Relaxed structures from a DFT study of SiH2(NHtBu)2 adsorbed on fluorinated α-Al2O3(0001), with 15.3 bridging F per nm²

They can include metastable forms and reference structures, such as a clean host or a free molecule. Learned potentials proposed many of the starting structures, and made any amorphous part.

The free adsorbate (C8H22N2Si), relaxed in r2SCAN+rVV10:
33
C8H22N2Si
Si -0.808 -1.02 -1.075
H -0.403 -2.399 -1.447
H -1.999 -0.594 -1.861
C -1.761 -1.746 2.797
C -0.713 -1.267 1.793
C 0.304 -2.378 1.546
C 0.007 -0.033 2.351
N -1.394 -0.946 0.532
H -1.3 -1.987 3.757
H -2.509 -0.968 2.972
H -2.272 -2.633 2.42
H 1.072 -2.056 0.839
H 0.801 -2.642 2.481
H -0.184 -3.268 1.146
H 0.491 -0.255 3.305
H -0.701 0.784 2.511
H 0.768 0.305 1.645
H -2.231 -0.399 0.676
C 0.656 1.617 -3.185
C 0.77 1.321 -1.685
C -0.314 2.089 -0.932
C 2.148 1.753 -1.179
N 0.61 -0.119 -1.442
H 1.42 1.068 -3.741
H -0.322 1.308 -3.558
H 0.786 2.682 -3.391
H -1.31 1.81 -1.283
H -0.257 1.895 0.139
H -0.192 3.16 -1.099
H 2.936 1.193 -1.69
H 2.236 1.565 -0.108
H 2.317 2.816 -1.363
H 1.351 -0.654 -1.873

A slab (Al42C8F42H22N2O42Si), relaxed in r2SCAN+rVV10 with the first 28 atoms held:
159
Lattice="12.5758 0 0 -6.2879 10.891 0 0 0 30" pbc="T T F"
F 10.91 0.639 5
F 1.387 1.123 5.001
F 3.873 1.349 5.001
F 6.419 2.195 5.001
F 9.472 2.679 5
F -0.618 2.905 5
F 1.928 3.751 5
F 4.981 4.235 5
F 7.466 4.461 5
F -2.563 5.307 5
F 0.489 5.791 5
F 2.975 6.017 5
F 5.521 6.863 5
F -4.002 7.347 5
F -1.516 7.573 5
F 1.03 8.419 5.001
F 4.082 8.903 5
F 6.568 9.129 5
F -3.462 9.975 5
F -0.409 10.459 5
F 2.077 10.684 5
Al 5.391 1.038 5.824
Al 0.899 2.593 5.824
Al 8.984 4.149 5.824
Al 4.492 5.705 5.824
Al 0.001 7.261 5.824
Al -4.49 8.817 5.824
Al 3.594 10.373 5.824
Al 2.696 0.518 6.153
Al 10.78 2.075 6.152
Al 6.289 3.631 6.152
Al 1.797 5.186 6.152
Al -2.693 6.742 6.152
Al 5.391 8.298 6.152
Al 0.899 9.854 6.153
O 4.281 0.076 7.066
O 6.779 0.556 7.066
O 9.604 0.924 7.066
O -0.212 1.632 7.065
O 2.287 2.112 7.065
O 5.114 2.48 7.066
O 7.873 3.188 7.066
O 10.371 3.668 7.066
O 0.622 4.036 7.066
O 3.382 4.744 7.065
O 5.88 5.224 7.066
O 8.707 5.591 7.066
O -1.11 6.3 7.066
O 1.389 6.779 7.066
O 4.216 7.147 7.065
O 6.975 7.856 7.065
O -3.102 8.336 7.065
O -0.276 8.703 7.066
O 2.483 9.411 7.066
O 4.981 9.891 7.065
O -4.768 10.259 7.065
Al 0 0 7.879
Al 8.086 1.556 7.881
Al 3.594 3.111 7.878
Al -0.898 4.667 7.884
Al 7.188 6.224 7.881
Al 2.696 7.779 7.88
Al -1.795 9.335 7.881
Al 5.392 1.036 8.425
Al 0.898 2.593 8.424
Al 8.984 4.15 8.426
Al 4.495 5.705 8.424
Al 0 7.261 8.425
Al -4.49 8.816 8.425
Al 3.593 10.372 8.425
O 8.361 0.112 9.241
O 11.188 0.481 9.238
O 1.113 0.961 9.24
O 3.871 1.668 9.24
O 6.697 2.038 9.242
O 9.196 2.516 9.24
O -0.621 3.225 9.241
O 2.209 3.594 9.238
O 4.707 4.073 9.242
O 7.464 4.78 9.242
O -2.285 5.149 9.242
O 0.214 5.629 9.241
O 2.974 6.336 9.239
O 5.8 6.706 9.241
O 8.299 7.184 9.241
O -1.52 7.893 9.24
O 1.308 8.26 9.242
O 3.807 8.74 9.241
O 6.565 9.448 9.24
O -3.183 9.818 9.24
O -0.683 10.296 9.242
Al 1.799 5.187 10.148
Al 2.696 0.517 10.16
Al 10.779 2.074 10.158
Al 6.291 3.631 10.163
Al -2.693 6.742 10.163
Al 5.391 8.299 10.16
Al 0.899 9.853 10.164
Al 0.001 0 10.473
Al 8.086 1.555 10.477
Al 3.597 3.108 10.471
Al -0.898 4.668 10.486
Al 7.188 6.224 10.477
Al 2.695 7.779 10.477
Al -1.795 9.335 10.477
F 7.056 0.401 11.311
F 9.601 1.239 11.307
F -0.486 1.47 11.301
F 2.566 1.957 11.308
F 5.108 2.8 11.313
F 7.601 3.025 11.31
F -1.93 3.509 11.307
F 0.63 4.342 11.298
F 3.108 4.576 11.311
F 6.157 5.07 11.312
F 8.703 5.91 11.31
F -1.38 6.142 11.306
F 1.671 6.617 11.307
F 4.213 7.466 11.305
F 6.702 7.693 11.31
F -2.827 8.181 11.308
F -0.28 9.021 11.31
F 2.211 9.247 11.311
F 5.261 9.737 11.311
F -4.772 10.574 11.306
F -2.282 10.804 11.31
H 0.803 2.327 13.329
H 1.845 4.898 13.414
H 4.015 5.907 13.413
H 0.954 0.614 13.717
H -0.688 4.612 13.659
H 10.872 2.168 13.813
C 0.971 1.619 14.143
H 11.063 0.444 14.169
H 3.168 7.232 14.231
H 3.925 3.559 14.371
N 1.657 5.045 14.394
C 3.731 6.309 14.389
C 11.097 1.448 14.602
H 1.962 1.803 14.558
Si 0.095 4.593 14.926
H 4.649 6.547 14.931
C -0.104 1.745 15.219
C 2.886 5.295 15.16
C 3.689 4.002 15.343
H 10.315 1.518 15.362
N -0.07 3.106 15.778
H 3.11 3.277 15.92
H 4.629 4.193 15.867
H -0.459 5.576 15.889
H -6.127 10.618 15.972
C 0.181 0.753 16.344
H 1.95 6.789 16.423
C 2.518 5.863 16.528
H -0.616 3.17 16.628
H 1.161 0.947 16.783
H 12.004 0.839 17.133
H 1.915 5.151 17.098
H 3.422 6.07 17.102

A slab (Al42C8F42H22N2O42Si), relaxed in r2SCAN+rVV10 with the first 28 atoms held:
159
Lattice="12.5758 0 0 -6.2879 10.891 0 0 0 30" pbc="T T F"
F 10.91 0.639 5
F 1.387 1.123 5.001
F 3.873 1.349 5.001
F 6.419 2.195 5.001
F 9.472 2.679 5
F -0.618 2.905 5
F 1.928 3.751 5
F 4.981 4.235 5
F 7.466 4.461 5
F -2.563 5.307 5
F 0.489 5.791 5
F 2.975 6.017 5
F 5.521 6.863 5
F -4.002 7.347 5
F -1.516 7.573 5
F 1.03 8.419 5.001
F 4.082 8.903 5
F 6.568 9.129 5
F -3.462 9.975 5
F -0.409 10.459 5
F 2.077 10.684 5
Al 5.391 1.038 5.824
Al 0.899 2.593 5.824
Al 8.984 4.149 5.824
Al 4.492 5.705 5.824
Al 0.001 7.261 5.824
Al -4.49 8.817 5.824
Al 3.594 10.373 5.824
Al 2.696 0.519 6.153
Al 10.78 2.075 6.152
Al 6.289 3.631 6.153
Al 1.797 5.186 6.152
Al -2.694 6.742 6.152
Al 5.391 8.298 6.152
Al 0.899 9.854 6.153
O 4.28 0.076 7.066
O 6.778 0.557 7.066
O 9.604 0.924 7.066
O -0.212 1.632 7.065
O 2.287 2.112 7.066
O 5.114 2.48 7.066
O 7.873 3.188 7.066
O 10.371 3.668 7.066
O 0.622 4.036 7.066
O 3.382 4.744 7.065
O 5.88 5.224 7.066
O 8.706 5.592 7.066
O -1.11 6.3 7.066
O 1.389 6.779 7.066
O 4.215 7.147 7.065
O 6.975 7.856 7.065
O -3.103 8.336 7.065
O -0.276 8.704 7.066
O 2.483 9.412 7.066
O 4.981 9.891 7.065
O -4.768 10.259 7.066
Al 0 0 7.879
Al 8.085 1.557 7.882
Al 3.594 3.111 7.879
Al -0.898 4.668 7.884
Al 7.188 6.224 7.881
Al 2.696 7.78 7.881
Al -1.796 9.335 7.882
Al 5.391 1.037 8.426
Al 0.898 2.593 8.425
Al 8.983 4.15 8.426
Al 4.494 5.705 8.424
Al 0 7.262 8.426
Al -4.49 8.817 8.425
Al 3.592 10.372 8.425
O 8.361 0.112 9.242
O 11.188 0.482 9.239
O 1.113 0.961 9.241
O 3.871 1.669 9.242
O 6.696 2.039 9.243
O 9.195 2.516 9.24
O -0.621 3.226 9.242
O 2.208 3.594 9.239
O 4.706 4.074 9.244
O 7.463 4.78 9.243
O -2.286 5.15 9.243
O 0.214 5.629 9.241
O 2.974 6.336 9.24
O 5.8 6.706 9.241
O 8.299 7.185 9.241
O -1.52 7.894 9.241
O 1.308 8.261 9.243
O 3.807 8.741 9.241
O 6.565 9.448 9.241
O -3.184 9.818 9.241
O -0.684 10.297 9.243
Al 1.798 5.187 10.149
Al 2.696 0.518 10.162
Al 10.778 2.075 10.159
Al 6.29 3.631 10.165
Al -2.694 6.743 10.164
Al 5.391 8.299 10.16
Al 0.898 9.854 10.165
Al 0 0.001 10.473
Al 8.085 1.556 10.478
Al 3.595 3.11 10.475
Al -0.9 4.669 10.485
Al 7.188 6.224 10.477
Al 2.695 7.78 10.477
Al -1.796 9.335 10.478
F 7.056 0.401 11.312
F 9.6 1.24 11.309
F -0.487 1.47 11.302
F 2.565 1.957 11.309
F 5.107 2.801 11.314
F 7.599 3.025 11.312
F -1.932 3.51 11.307
F 0.626 4.346 11.303
F 3.105 4.578 11.314
F 6.157 5.071 11.312
F 8.702 5.911 11.311
F -1.38 6.144 11.304
F 1.669 6.618 11.308
F 4.213 7.466 11.305
F 6.701 7.693 11.31
F -2.828 8.182 11.309
F -0.281 9.022 11.311
F 2.21 9.247 11.313
F 5.26 9.738 11.311
F -4.773 10.575 11.308
F -2.283 10.805 11.311
H 0.76 2.46 13.326
H 1.663 5.075 13.432
H 3.778 6.168 13.452
H 1.01 0.757 13.704
H -0.85 4.641 13.65
H 10.84 2.155 13.797
H 11.126 0.443 14.148
C 0.965 1.758 14.137
H 2.861 7.465 14.241
H 3.793 3.838 14.431
N 1.455 5.211 14.411
C 3.464 6.572 14.418
C 11.102 1.446 14.584
H 1.941 1.998 14.558
Si -0.082 4.669 14.927
H 4.364 6.859 14.968
C -0.121 1.816 15.208
C 2.659 5.527 15.19
H 10.314 1.47 15.341
C 3.521 4.275 15.396
N -0.166 3.173 15.777
H 4.443 4.515 15.932
H -0.704 5.618 15.883
H 2.969 3.528 15.969
H -6.033 10.702 15.951
C 0.216 0.835 16.329
H 1.633 6.984 16.425
C 2.246 6.089 16.547
H -0.719 3.202 16.623
H 1.183 1.081 16.772
H 12.034 0.874 17.116
H 1.674 5.354 17.119
H 3.132 6.348 17.13

A slab (Al42C8F42H22N2O42Si), relaxed in r2SCAN+rVV10 with the first 28 atoms held:
159
Lattice="12.5758 0 0 -6.2879 10.891 0 0 0 30" pbc="T T F"
F 10.91 0.639 5
F 1.387 1.123 5.001
F 3.873 1.349 5.001
F 6.419 2.195 5.001
F 9.472 2.679 5
F -0.618 2.905 5
F 1.928 3.751 5
F 4.981 4.235 5
F 7.466 4.461 5
F -2.563 5.307 5
F 0.489 5.791 5
F 2.975 6.017 5
F 5.521 6.863 5
F -4.002 7.347 5
F -1.516 7.573 5
F 1.03 8.419 5.001
F 4.082 8.903 5
F 6.568 9.129 5
F -3.462 9.975 5
F -0.409 10.459 5
F 2.077 10.684 5
Al 5.391 1.038 5.824
Al 0.899 2.593 5.824
Al 8.984 4.149 5.824
Al 4.492 5.705 5.824
Al 0.001 7.261 5.824
Al -4.49 8.817 5.824
Al 3.594 10.373 5.824
Al 2.696 0.518 6.153
Al 10.78 2.074 6.152
Al 6.289 3.631 6.152
Al 1.797 5.187 6.152
Al -2.694 6.742 6.152
Al 5.391 8.298 6.152
Al 0.899 9.854 6.153
O 4.28 0.077 7.066
O 6.778 0.557 7.066
O 9.605 0.924 7.066
O -0.211 1.632 7.066
O 2.287 2.112 7.066
O 5.113 2.48 7.066
O 7.873 3.188 7.066
O 10.371 3.667 7.065
O 0.622 4.035 7.065
O 3.381 4.744 7.065
O 5.88 5.224 7.066
O 8.706 5.591 7.065
O -1.11 6.3 7.064
O 1.389 6.78 7.065
O 4.215 7.147 7.066
O 6.975 7.856 7.065
O -3.103 8.336 7.065
O -0.276 8.704 7.066
O 2.483 9.412 7.066
O 4.982 9.891 7.066
O -4.767 10.259 7.066
Al 0.001 0 7.882
Al 8.086 1.556 7.882
Al 3.594 3.112 7.878
Al -0.898 4.668 7.88
Al 7.187 6.224 7.881
Al 2.696 7.78 7.883
Al -1.796 9.336 7.88
Al 5.391 1.038 8.425
Al 0.898 2.592 8.425
Al 8.983 4.148 8.425
Al 4.494 5.706 8.425
Al 0.001 7.263 8.424
Al -4.491 8.817 8.425
Al 3.594 10.372 8.426
O 8.361 0.114 9.241
O 11.189 0.482 9.243
O 1.113 0.962 9.243
O 3.87 1.668 9.242
O 6.697 2.039 9.242
O 9.197 2.517 9.243
O -0.622 3.224 9.241
O 2.207 3.594 9.24
O 4.705 4.073 9.243
O 7.464 4.78 9.242
O -2.286 5.149 9.24
O 0.213 5.629 9.236
O 2.973 6.335 9.24
O 5.801 6.706 9.24
O 8.3 7.184 9.24
O -1.52 7.892 9.24
O 1.309 8.261 9.242
O 3.808 8.741 9.242
O 6.566 9.449 9.242
O -3.184 9.818 9.242
O -0.684 10.297 9.24
Al 1.795 5.187 10.148
Al 2.696 0.518 10.163
Al 10.78 2.074 10.165
Al 6.29 3.631 10.164
Al -2.694 6.742 10.16
Al 5.392 8.298 10.163
Al 0.899 9.854 10.16
Al 0 0 10.478
Al 8.085 1.556 10.478
Al 3.596 3.111 10.472
Al -0.898 4.667 10.475
Al 7.188 6.224 10.477
Al 2.698 7.781 10.483
Al -1.795 9.335 10.475
F 7.054 0.401 11.31
F 9.6 1.242 11.311
F -0.484 1.469 11.312
F 2.567 1.958 11.311
F 5.107 2.8 11.313
F 7.599 3.025 11.312
F -1.925 3.513 11.312
F 0.621 4.355 11.301
F 3.105 4.579 11.312
F 6.158 5.069 11.311
F 8.703 5.91 11.31
F -1.384 6.136 11.304
F 1.663 6.619 11.303
F 4.217 7.456 11.302
F 6.705 7.694 11.309
F -2.826 8.181 11.309
F -0.279 9.019 11.304
F 2.21 9.253 11.308
F 5.26 9.735 11.311
F -4.772 10.579 11.312
F -2.281 10.803 11.312
H 0.045 7.232 13.309
H 1.422 3.066 13.424
H 2.401 5.314 13.415
H -1.618 7.645 13.729
H 2.778 7.774 13.673
H 0.765 9.631 13.801
H 3.849 3.346 14.112
C -0.664 7.302 14.135
H -0.921 10.04 14.162
H 0.134 3.739 14.432
N 2.193 5.464 14.392
C 1.122 3.273 14.453
H -0.797 6.301 14.549
C 0.013 9.664 14.592
Si 2.422 7.068 14.938
H 1.049 2.319 14.981
C 3.514 3.532 15.136
C 2.133 4.198 15.134
C -0.175 8.271 15.208
H 0.347 10.375 15.351
H 4.248 4.181 15.618
H 3.495 2.575 15.665
N 1.094 7.778 15.763
H 3.526 7.229 15.927
H -2.159 8.713 15.972
C -1.2 8.339 16.338
C 1.69 4.47 16.569
H 0.71 4.948 16.588
H 1.344 8.264 16.614
H -1.353 7.35 16.774
H 1.637 3.532 17.125
H 2.397 5.124 17.084
H -0.858 9.013 17.129

A slab (Al42C8F42H22N2O42Si), relaxed in r2SCAN+rVV10 with the first 28 atoms held:
159
Lattice="12.5758 0 0 -6.2879 10.891 0 0 0 30" pbc="T T F"
F 10.91 0.639 5
F 1.387 1.123 5.001
F 3.873 1.349 5.001
F 6.419 2.195 5.001
F 9.472 2.679 5
F -0.618 2.905 5
F 1.928 3.751 5
F 4.981 4.235 5
F 7.466 4.461 5
F -2.563 5.307 5
F 0.489 5.791 5
F 2.975 6.017 5
F 5.521 6.863 5
F -4.002 7.347 5
F -1.516 7.573 5
F 1.03 8.419 5.001
F 4.082 8.903 5
F 6.568 9.129 5
F -3.462 9.975 5
F -0.409 10.459 5
F 2.077 10.684 5
Al 5.391 1.038 5.824
Al 0.899 2.593 5.824
Al 8.984 4.149 5.824
Al 4.492 5.705 5.824
Al 0.001 7.261 5.824
Al -4.49 8.817 5.824
Al 3.594 10.373 5.824
Al 2.696 0.519 6.154
Al 10.78 2.074 6.153
Al 6.289 3.63 6.153
Al 1.798 5.186 6.152
Al -2.694 6.743 6.152
Al 5.391 8.298 6.152
Al 0.899 9.854 6.153
O 4.28 0.076 7.067
O 6.778 0.556 7.067
O 9.605 0.924 7.067
O -0.212 1.632 7.066
O 2.287 2.112 7.067
O 5.114 2.48 7.067
O 7.873 3.188 7.066
O 10.372 3.668 7.066
O 0.622 4.036 7.066
O 3.382 4.743 7.066
O 5.88 5.224 7.066
O 8.707 5.591 7.066
O -1.11 6.3 7.066
O 1.388 6.78 7.066
O 4.216 7.148 7.065
O 6.975 7.855 7.066
O -3.102 8.335 7.066
O -0.277 8.703 7.067
O 2.483 9.412 7.066
O 4.982 9.892 7.066
O -4.768 10.259 7.066
Al 0.001 0 7.882
Al 8.085 1.556 7.883
Al 3.594 3.112 7.884
Al -0.897 4.668 7.88
Al 7.188 6.223 7.881
Al 2.697 7.78 7.88
Al -1.796 9.336 7.883
Al 5.39 1.037 8.427
Al 0.899 2.591 8.425
Al 8.984 4.149 8.426
Al 4.494 5.704 8.425
Al 0.001 7.263 8.425
Al -4.491 8.816 8.426
Al 3.594 10.373 8.426
O 8.362 0.113 9.244
O 11.188 0.482 9.243
O 1.111 0.959 9.241
O 3.87 1.669 9.243
O 6.698 2.038 9.242
O 9.198 2.518 9.244
O -0.62 3.225 9.244
O 2.205 3.594 9.241
O 4.705 4.073 9.243
O 7.464 4.78 9.241
O -2.286 5.15 9.244
O 0.213 5.628 9.24
O 2.973 6.338 9.237
O 5.8 6.706 9.241
O 8.3 7.184 9.243
O -1.519 7.891 9.244
O 1.307 8.263 9.243
O 3.807 8.742 9.242
O 6.565 9.447 9.242
O -3.184 9.817 9.243
O -0.684 10.296 9.244
Al 1.8 5.188 10.147
Al 2.694 0.518 10.164
Al 10.78 2.074 10.166
Al 6.289 3.63 10.162
Al -2.694 6.743 10.165
Al 5.39 8.298 10.162
Al 0.899 9.854 10.166
Al 0.001 -0.001 10.478
Al 8.085 1.557 10.479
Al 3.593 3.11 10.485
Al -0.898 4.667 10.474
Al 7.187 6.223 10.476
Al 2.696 7.781 10.476
Al -1.796 9.336 10.479
F 7.057 0.401 11.313
F 9.6 1.244 11.313
F -0.484 1.468 11.312
F 2.554 1.956 11.303
F 5.11 2.798 11.311
F 7.6 3.026 11.311
F -1.923 3.514 11.315
F 0.62 4.358 11.313
F 3.107 4.59 11.302
F 6.156 5.068 11.305
F 8.701 5.91 11.314
F -1.381 6.134 11.314
F 1.665 6.621 11.301
F 4.21 7.466 11.307
F 6.703 7.693 11.31
F -2.823 8.179 11.314
F -0.281 9.021 11.313
F 2.209 9.247 11.314
F 5.26 9.735 11.312
F -4.773 10.574 11.31
F -2.283 10.805 11.312
H 4.518 5.706 13.318
H 1.572 4.93 13.415
H 0.249 6.991 13.4
H 3.314 3.15 13.689
H 5.845 6.789 13.742
H 6.009 3.691 13.785
C 5.001 6.226 14.146
H 7.348 4.79 14.152
H -0.859 4.87 14.203
H 1.585 7.701 14.32
N 1.836 5.034 14.385
C 0.64 7.159 14.406
C 6.489 4.265 14.58
H 4.28 6.928 14.568
Si 2.971 3.881 14.944
H -0.074 7.787 14.944
C 0.852 5.829 15.132
C -0.481 5.075 15.209
C 5.489 5.244 15.208
H 6.859 3.562 15.331
H -0.349 4.12 15.722
H -1.237 5.656 15.743
N 4.337 4.518 15.763
H 2.43 2.917 15.944
H 7.034 6.561 15.979
C 6.163 6.012 16.344
C 1.376 6.094 16.541
H 2.325 6.631 16.508
H 4.578 4.032 16.616
H 5.464 6.721 16.791
H 1.536 5.16 17.086
H 6.502 5.326 17.125
H 0.652 6.688 17.101
